Relaxed surfaces of Au5InSi (P4/mmm)

Miller indices refer to the conventional cell with roughly a = 4.3 Å, c = 7.0 Å. A slab's termination, or an adsorbate's site, needn't be the most stable one. Unless it was free, the lattice is the bulk crystal's, which may come from another functional.

A (001) slab (20 Au, 4 In and 4 Si atoms), relaxed in RPBE:
28
Lattice="6.1705 0 0 0 6.1705 0 0 0 28.4775" pbc="T T F"
Si 0 0 7.709
Au 1.618 1.618 8.606
Au 4.553 1.618 8.606
Au 1.618 4.553 8.606
Au 4.553 4.553 8.606
In 3.085 0 10.664
In 0 3.085 10.664
Au 3.085 3.085 10.72
Au 0 0 10.807
Au 1.563 1.563 12.796
Au 4.608 1.563 12.796
Au 1.563 4.608 12.796
Au 4.608 4.608 12.796
Si 0 0 14.152
Si 3.085 3.085 14.326
Au 1.522 1.522 15.681
Au 4.648 1.522 15.681
Au 1.522 4.648 15.681
Au 4.648 4.648 15.681
Au 3.085 3.085 17.671
Au 0 0 17.757
In 3.085 0 17.813
In 0 3.085 17.813
Au 1.468 1.468 19.872
Au 4.703 1.468 19.872
Au 1.468 4.703 19.872
Au 4.703 4.703 19.872
Si 3.085 3.085 20.769

A (001) slab with CO added as an adsorbate (20 Au, 1 C, 4 In, 1 O and 4 Si atoms), relaxed in RPBE with the first 23 atoms held:
30
Lattice="6.1705 0 0 0 6.1705 0 0 0 28.4775" pbc="T T F"
Si 0 0 6.459
Au 1.618 1.618 7.356
Au 4.553 1.618 7.356
Au 1.618 4.553 7.356
Au 4.553 4.553 7.356
In 3.085 0 9.414
In 0 3.085 9.414
Au 3.085 3.085 9.47
Au 0 0 9.557
Au 1.563 1.563 11.546
Au 4.608 1.563 11.546
Au 1.563 4.608 11.546
Au 4.608 4.608 11.546
Si 0 0 12.902
Si 3.085 3.085 13.076
Au 1.522 1.522 14.431
Au 4.648 1.522 14.431
Au 1.522 4.648 14.431
Au 4.648 4.648 14.431
Au 3.085 3.085 16.421
Au 0 0 16.507
In 3.085 0 16.563
In 0 3.085 16.563
Au 1.446 1.454 18.688
Au 4.711 1.456 18.685
Au 1.446 4.72 18.689
Au 4.711 4.719 18.685
Si 3.078 3.088 19.531
C 3.083 3.087 21.388
O 3.085 3.088 22.547

A (001) slab with CO added as an adsorbate (20 Au, 1 C, 4 In, 1 O and 4 Si atoms), relaxed in RPBE with the first 23 atoms held:
30
Lattice="6.1705 0 0 0 6.1705 0 0 0 28.4775" pbc="T T F"
Si 0 0 6.459
Au 1.618 1.618 7.356
Au 4.553 1.618 7.356
Au 1.618 4.553 7.356
Au 4.553 4.553 7.356
In 3.085 0 9.414
In 0 3.085 9.414
Au 3.085 3.085 9.47
Au 0 0 9.557
Au 1.563 1.563 11.546
Au 4.608 1.563 11.546
Au 1.563 4.608 11.546
Au 4.608 4.608 11.546
Si 0 0 12.902
Si 3.085 3.085 13.076
Au 1.522 1.522 14.431
Au 4.648 1.522 14.431
Au 1.522 4.648 14.431
Au 4.648 4.648 14.431
Au 3.085 3.085 16.421
Au 0 0 16.507
In 3.085 0 16.563
In 0 3.085 16.563
Au 1.465 1.464 18.624
Au 4.706 1.465 18.624
Au 1.464 4.705 18.625
Au 4.704 4.706 18.625
Si 3.085 3.083 19.498
O 3.091 0.54 23.331
C 3.428 5.635 23.496

A (101) slab (40 Au, 8 In and 8 Si atoms), relaxed in r2SCAN:
56
Lattice="8.15 0 0 0 8.5546 0 0 0 28.9036" pbc="T T F"
Au 8.034 0 7.674
In 6.966 2.468 7.827
In 6.966 6.086 7.827
Au 5.016 4.277 8.108
Au 5.315 0 8.196
Au 1.606 2.083 8.515
Au 1.606 6.472 8.515
Si 2.96 0 9.003
Si 2.719 4.277 8.968
Au 4.172 2.133 9.806
Au 4.172 6.422 9.806
Au 0.337 4.277 9.865
Au 0.62 0 10.309
Au 5.831 4.277 10.89
Au 5.975 0 10.965
Au 2.963 4.277 11.486
Au 3.123 0 11.6
Au 7.638 2.198 11.754
Au 7.638 6.356 11.754
Si 0.673 4.277 12.541
In 4.816 2.132 12.644
In 4.816 6.423 12.644
Si 0.659 0 12.726
Au 1.942 2.127 13.297
Au 1.942 6.428 13.297
Au 6.489 4.277 13.689
Au 6.525 0 13.798
Au 3.631 4.277 14.394
Au 3.689 0 14.51
Au 0.796 4.277 15.105
Au 0.832 0 15.214
Au 5.379 2.15 15.607
Au 5.379 6.404 15.607
Si 6.662 4.277 16.177
In 2.505 2.145 16.259
In 2.505 6.409 16.259
Si 6.648 0 16.363
Au 7.833 2.079 17.15
Au 7.833 6.476 17.15
Au 4.197 4.277 17.304
Au 4.358 0 17.417
Au 1.346 4.277 17.939
Au 1.489 0 18.013
Au 6.701 4.277 18.595
Au 6.984 0 19.039
Au 3.149 2.145 19.098
Au 3.149 6.41 19.098
Si 4.602 0 19.936
Si 4.361 4.277 19.9
Au 5.715 2.195 20.389
Au 5.715 6.36 20.389
Au 2.005 4.277 20.708
Au 2.305 0 20.795
In 0.355 1.809 21.076
In 0.355 6.745 21.076
Au 7.437 4.277 21.23

A (101) slab (20 Au, 4 In and 4 Si atoms), relaxed in r2SCAN with the first 11 atoms held:
28
Lattice="4.2773 0 0 0 8.15 0 0 0 28.1509" pbc="T T F"
Au 0 3.051 11.564
Au 2.139 7.637 11.879
Si 0 0.708 12.631
In 2.139 4.783 12.631
Au 2.139 1.929 13.384
Au 0 6.515 13.699
Au 0 3.66 14.452
Au 0 0.806 15.204
Au 2.139 5.392 15.52
In 2.139 2.538 16.272
Si 0 6.613 16.272
In 2.139 6.544 7.276
Au 0 8.135 7.526
Au 0 5.097 8.12
Au 2.139 1.591 8.37
Si 0 2.766 8.97
Au 2.139 4.154 9.774
Au 0 0.519 10.21
Au 0 5.907 10.866
Au 2.139 7.778 17.157
Au 0 4.331 17.36
Au 0 1.452 17.919
Au 0 6.934 18.903
Au 2.139 3.143 19.099
Si 0 4.452 19.893
Au 2.139 5.717 20.252
Au 0 2.007 20.666
In 2.139 0.268 20.866

A (112) slab (25 Au, 5 In and 5 Si atoms), relaxed in r2SCAN:
35
Lattice="6.049 0 0 0 9.2043 0 0 0 23.8531" pbc="T T F"
In 3.025 5.217 7.054
Au 1.532 2.776 7.189
Au 4.517 2.776 7.189
Au 0 5.185 7.336
Si 3.025 0.704 7.438
Au 1.62 7.676 7.58
Au 4.429 7.676 7.58
Au 1.465 0.745 9.392
Au 4.584 0.745 9.392
Si 0 7.715 9.471
In 0 3.223 9.604
Au 3.025 3.208 9.875
Au 1.5 5.643 9.914
Au 4.549 5.643 9.914
Au 1.506 7.955 11.547
Au 4.543 7.955 11.547
Au 0 1.254 11.927
In 3.025 1.254 11.927
Si 3.025 5.856 11.927
Au 1.506 3.756 12.306
Au 4.543 3.756 12.306
Au 1.5 6.068 13.939
Au 4.549 6.068 13.939
Au 3.025 8.503 13.978
In 0 8.488 14.249
Si 0 3.997 14.382
Au 1.465 1.762 14.461
Au 4.584 1.762 14.461
Au 1.62 4.035 16.273
Au 4.429 4.035 16.273
Si 3.025 1.803 16.415
Au 0 6.526 16.517
Au 1.532 8.935 16.664
Au 4.517 8.935 16.664
In 3.025 6.495 16.8

A (113) slab (60 Au, 12 In and 12 Si atoms), relaxed in r2SCAN with the first 30 atoms held:
84
Lattice="11.8154 0 0 -3.0968 11.6949 0 0 0 25.3623" pbc="T T F"
Si 7.658 5.157 10.844
Si 6.11 11.004 10.844
Au 10.823 1.302 11.065
Au 10.049 4.225 11.065
Au 9.275 7.149 11.065
Au 8.5 10.073 11.065
In 1.751 0.464 11.763
Au 0.976 3.387 11.763
In 0.202 6.311 11.763
Au -0.572 9.235 11.763
Au 3.719 2.549 12.46
Au 2.945 5.473 12.46
Au 2.171 8.397 12.46
Au 1.397 11.32 12.46
Si 6.11 1.618 12.681
Si 4.562 7.465 12.681
Au 8.5 0.687 12.902
Au 7.726 3.61 12.902
Au 6.952 6.534 12.902
Au 6.178 9.458 12.902
In 10.469 2.772 13.6
Au 9.695 5.696 13.6
In 8.921 8.62 13.6
Au 8.147 11.543 13.6
Au 1.397 1.934 14.297
Au 0.623 4.858 14.297
Au -0.152 7.782 14.297
Au -0.926 10.705 14.297
Si 3.013 3.927 14.518
Si 1.465 9.774 14.518
Au 3.787 2.804 7.42
Au 1.582 11.127 7.384
In 5.087 7.574 7.613
In 6.43 1.712 7.662
Au 3.132 5.573 7.692
Au 2.42 8.39 7.66
Si 2.616 0.687 7.921
Au 0.998 2.446 8.056
Au 5.766 4.64 8.088
Au -0.996 10.052 8.06
Au 4.199 10.522 8.098
Au 8.291 3.688 8.831
Au 7.529 6.722 8.815
Au 8.953 0.944 8.91
Au 6.725 9.494 8.884
Si 10.651 2.826 9.057
Au 0.454 4.928 9.113
Au -0.258 7.616 9.101
Si 9.133 8.665 9.077
In 3.157 3.896 9.943
In 1.57 9.863 9.917
Au 3.867 1.012 10.016
Au 2.422 6.906 10.028
Au 5.97 3.134 10.648
Au 5.216 6.08 10.637
Au 4.42 9.002 10.65
Au 6.716 0.22 10.658
Au 6.251 0.081 14.713
Au 5.455 3.003 14.725
Au 4.702 5.95 14.715
Au 3.956 8.864 14.704
Au 8.249 2.177 15.334
Au 6.804 8.071 15.346
In 7.515 5.187 15.419
In 6.004 10.915 15.445
Au 10.218 4.155 16.249
Si 1.539 0.418 16.285
Au 10.93 1.467 16.261
Si 0.02 6.257 16.305
Au 3.142 2.362 16.547
Au 2.381 5.396 16.531
Au 1.719 8.139 16.452
Au 0.85 11.285 16.478
Au 4.906 4.444 17.274
Au 9.674 6.637 17.306
Au 3.376 10.257 17.265
Au 8.571 10.726 17.302
Si 8.055 8.396 17.441
Au 8.252 0.694 17.702
In 5.585 1.509 17.749
Au 7.54 3.511 17.671
In 4.241 7.371 17.7
Au 6.884 6.28 17.942
Au 5.993 9.651 17.979

A (102) slab (40 Au, 8 In and 8 Si atoms), relaxed in r2SCAN:
56
Lattice="8.5546 0 0 0 11.014 0 0 0 25.1166" pbc="T T F"
Au 6.416 1.076 7.742
In 6.416 5.892 7.81
In 2.139 8.931 7.795
Au 2.139 0.751 7.935
Au 0.007 4.402 8.434
Au 4.271 4.402 8.434
Si 0.021 1.908 8.505
Si 4.257 1.908 8.505
Au 0 7.365 8.533
Au 4.277 7.365 8.533
Au 4.459 10.268 8.576
Au 8.373 10.268 8.576
In 2.139 5.939 9.611
Au 2.139 2.993 9.671
Au 6.416 3.052 9.853
Au 6.416 8.729 9.93
Au 0.024 1.255 10.925
Au 4.253 1.255 10.925
Au 2.139 8.629 10.947
Si 4.353 9.76 11.087
Si 8.479 9.76 11.087
Au 0.106 4.29 11.326
Au 4.171 4.29 11.326
Au 4.484 7.175 11.455
Au 8.348 7.175 11.455
Au 6.416 10.563 12.35
In 2.139 2.75 12.547
Au 6.416 5.493 12.538
In 6.416 2.667 12.569
Au 2.139 10.938 12.579
Au 2.139 5.868 12.767
Au 0.207 9.256 13.661
Au 4.071 9.256 13.661
Au 4.383 1.127 13.79
Au 8.448 1.127 13.79
Si 0.076 6.672 14.029
Si 4.201 6.672 14.029
Au 4.301 4.162 14.192
Au 8.53 4.162 14.192
Au 6.416 7.802 14.17
Au 2.139 7.702 15.187
Au 2.139 2.365 15.263
Au 6.416 2.424 15.446
In 6.416 10.492 15.506
Au 0.182 6.163 16.54
Au 4.095 6.163 16.54
Si 4.298 3.509 16.612
Si 8.534 3.509 16.612
Au 0 9.066 16.584
Au 4.277 9.066 16.584
Au 4.284 1.015 16.683
Au 8.548 1.015 16.683
Au 6.416 4.666 17.181
In 6.416 7.5 17.322
In 2.139 10.539 17.307
Au 2.139 4.341 17.375

A (111) slab (20 Au, 4 In and 4 Si atoms), relaxed in r2SCAN with the first 11 atoms held:
28
Lattice="6.049 0 0 3.0245 7.5681 0 0 0 24.6168" pbc="T T F"
Au 3.025 5.151 10.516
In 6.049 5.151 10.516
Au 1.512 2.681 11.089
Au 4.537 2.681 11.089
Si 6.049 0.762 11.902
Au 4.537 6.411 12.715
Au 7.561 6.411 12.715
In 3.025 3.942 13.288
Au 6.049 3.942 13.288
Au 1.512 1.473 13.861
Au 4.537 1.473 13.861
Au 1.381 1.111 7.498
Au 4.668 1.111 7.498
In 3.025 6.174 7.45
Au 6.049 6.283 7.828
Au 4.619 3.888 8.095
Au 7.479 3.888 8.095
Si 3.025 2.179 9.027
Au 1.567 0.016 10.093
Au 4.482 0.016 10.093
Si 6.049 7.014 14.706
Au 4.566 5.124 15.639
Au 7.532 5.124 15.639
Au 3.025 2.773 16.059
In 6.049 2.791 16.422
Au 1.497 0.376 16.519
Au 4.552 0.376 16.519
Si 3.025 6.144 17.283

A (103) slab (60 Au, 12 In and 12 Si atoms), relaxed in r2SCAN with the first 32 atoms held:
84
Lattice="8.5546 0 0 0 14.5872 0 0 0 26.5453" pbc="T T F"
In 2.139 1.418 11.238
In 6.416 1.418 11.238
Si 0 8.712 11.238
Si 4.277 8.712 11.238
Au 0 11.275 11.483
Au 4.277 11.275 11.483
Au 2.139 4.267 12.011
Au 6.416 4.267 12.011
Au 0 14.124 12.256
Au 4.277 14.124 12.256
Au 2.139 9.394 12.5
Au 6.416 9.394 12.5
Au 0 2.386 13.028
Au 4.277 2.386 13.028
Si 0 4.949 13.273
Si 4.277 4.949 13.273
In 2.139 12.243 13.273
In 6.416 12.243 13.273
Au 0 7.512 13.517
Au 4.277 7.512 13.517
Au 2.139 0.504 14.045
Au 6.416 0.504 14.045
Au 0 10.361 14.29
Au 4.277 10.361 14.29
Au 2.139 5.631 14.534
Au 6.416 5.631 14.534
Au 0 13.21 15.062
Au 4.277 13.21 15.062
Si 0 1.186 15.307
Si 4.277 1.186 15.307
In 2.139 8.48 15.307
In 6.416 8.48 15.307
In 6.291 6.165 7.284
In 2.045 8.847 7.348
Au 8.171 4.298 7.762
Au 4.315 4.418 7.843
Au 6.069 2.38 8.131
Au 2.095 11.504 8.136
Au 0.035 7.129 8.249
Si 8.456 1.892 8.262
Au 4.028 7.179 8.27
Au 1.31 14.497 8.305
Au 2.373 2.448 8.36
Au 4.255 0.301 8.721
Au 4.31 9.887 8.881
Au 8.397 9.869 8.855
Au 7.054 14.428 8.883
In 1.961 5.209 8.978
Si 4.082 12.528 9.092
Si 0.109 12.455 9.209
Au 6.332 11.787 9.494
Au 6.376 8.111 9.857
Au 4.329 3.131 10.324
Au 2.12 7.723 10.307
Au 0.019 3.192 10.373
Au 2.172 13.18 10.656
Au 4.469 6.108 10.993
Au 8.358 6.106 11.009
Au 4.08 3.792 15.536
Au 0.192 3.79 15.552
Au 6.45 11.305 15.889
Au 6.397 2.175 16.239
Au 4.296 6.706 16.172
Au 0.052 6.767 16.221
Au 2.098 1.787 16.689
Au 2.055 12.698 17.051
Si 4.386 12.03 17.336
Si 8.359 11.957 17.453
In 6.238 4.689 17.567
Au 0.033 0.011 17.664
Au 4.119 0.029 17.69
Au 2.777 10.057 17.662
Au 8.533 9.597 17.824
Au 6.65 7.45 18.185
Au 5.588 9.988 18.24
Au 8.305 2.719 18.275
Au 4.312 2.769 18.297
Si 4.179 8.006 18.283
Au 1.792 7.518 18.414
Au 6.372 12.981 18.409
Au 0.037 5.48 18.702
Au 3.894 5.6 18.783
In 6.322 1.051 19.197
In 2.013 3.733 19.261
